Relaxed crystal structures

LuFeF6 (Fm-3m), relaxed in r2SCAN+U:
{"group": "Fm-3m", "cell": {"a": 8.126}, "sites": [["Lu", "4a", 0, 0, 0], ["Fe", "4b", 0.5, 0.5, 0.5], ["F", "24e", 0.2619, 0, 0]]}

CaFeF6 (Cc), relaxed in r2SCAN+U:
{"group": "Cc", "cell": {"a": 4.92, "b": 9.203, "c": 9.753, "beta": 92.04}, "sites": [["Ca", "4a", 0, 0.0005, 0], ["Fe", "4a", 0.002, 0.3248, 0.2548], ["F", "4a", 0.1378, 0.177, 0.1368], ["F", "4a", 0.1521, 0.4632, 0.1501], ["F", "4a", 0.1993, 0.1672, 0.6486], ["F", "4a", 0.3023, 0.3198, 0.3627], ["F", "4a", 0.3535, 0.3134, 0.8604], ["F", "4a", 0.3625, 0.0281, 0.8757]]}

FeTiF8 (C2/m), relaxed in r2SCAN+U:
{"group": "C2/m", "cell": {"a": 9.645, "b": 5.494, "c": 4.887, "beta": 91.02}, "sites": [["Fe", "2a", 0, 0, 0], ["Ti", "2d", 0, 0.5, 0.5], ["F", "4i", 0.1582, 0, 0.1618], ["F", "4i", 0.3344, 0, 0.6558], ["F", "8j", 0.0625, 0.2491, 0.7533]]}

MgFeF6 (C2/c), relaxed in r2SCAN+U:
{"group": "C2/c", "cell": {"a": 4.908, "b": 8.298, "c": 8.977, "beta": 91.18}, "sites": [["Mg", "4a", 0, 0, 0], ["Fe", "4e", 0, 0.3362, 0.25], ["F", "8f", 0.1417, 0.1814, 0.3678], ["F", "8f", 0.1586, 0.4864, 0.3685], ["F", "8f", 0.1852, 0.1509, 0.8745]]}
